Relaxed point defects in Na2BaCuGaSi3 (Pmn21)

Each is one defect in a periodic cell, named by the atoms that it adds and removes. Nearby atoms may have rearranged, and its site needn't be the most stable one. Unless it was free, the lattice is the bulk crystal's, which may come from another functional.

One Cu vacancy (Ba8Cu7Ga8Na16Si24, net moment 0.5 μB), relaxed in r2SCAN:
63
Lattice="-10.0892 0 6.5297 10.0892 0 6.5297 0 11.4794 -19.589" pbc="T T T"
Ga -5.052 11.08 -15.031
Ga 5.052 11.08 -15.031
Cu 0 9.795 -13.174
Na -2.648 10.715 -13.072
Na 2.648 10.715 -13.072
Na -7.448 10.877 -13.063
Na 7.448 10.877 -13.063
Si -5.067 11.021 -11.119
Si 5.067 11.021 -11.119
Si -6.311 9.379 -9.859
Si -3.814 9.37 -9.899
Si 3.814 9.37 -9.899
Si 6.311 9.379 -9.859
Ba 0 9.079 -9.842
Si 0 6.358 -7.912
Na -2.393 4.938 -6.599
Na 2.393 4.938 -6.599
Si -8.828 7.801 -6.587
Si 8.828 7.801 -6.587
Si -1.253 7.937 -6.642
Si 1.253 7.937 -6.642
Ba -4.914 8.169 -6.578
Ba 4.914 8.169 -6.578
Cu 0 9.938 -6.633
Ga 0 6.22 -5.277
Si -4.978 5.278 -4.6
Si 4.978 5.278 -4.6
Ba 0 3.335 -3.393
Cu -5.02 7.365 -3.416
Cu 5.02 7.365 -3.416
Si -3.798 3.632 -3.285
Si 3.798 3.632 -3.285
Na -7.66 6.469 -3.35
Na 7.66 6.469 -3.35
Ba 0 9.058 -3.324
Na -2.401 6.422 -3.247
Na 2.401 6.422 -3.247
Ga -5.1 5.346 -1.971
Ga 5.1 5.346 -1.971
Si 0 6.187 -1.313
Si -1.264 2.137 -0.082
Si 1.264 2.137 -0.082
Cu 0 4.11 -0.137
Ba -5.173 2.445 -0.048
Ba 5.173 2.445 -0.048
Na -2.675 5.007 -0.013
Na 2.675 5.007 -0.013
Ga 0 0.482 1.328
Ga 0 6.105 1.319
Cu -5.039 1.627 3.119
Cu 5.039 1.627 3.119
Si -3.798 3.642 3.117
Si 3.798 3.642 3.117
Na -2.394 0.713 3.278
Na 2.394 0.713 3.278
Ba 0 3.383 3.435
Si 0 0.38 5.219
Si -1.228 2.047 6.443
Si 1.228 2.047 6.443
Ga 0 0.35 7.828
Na -2.407 0.695 9.772
Na 2.407 0.695 9.772
Si 0 0.51 11.732
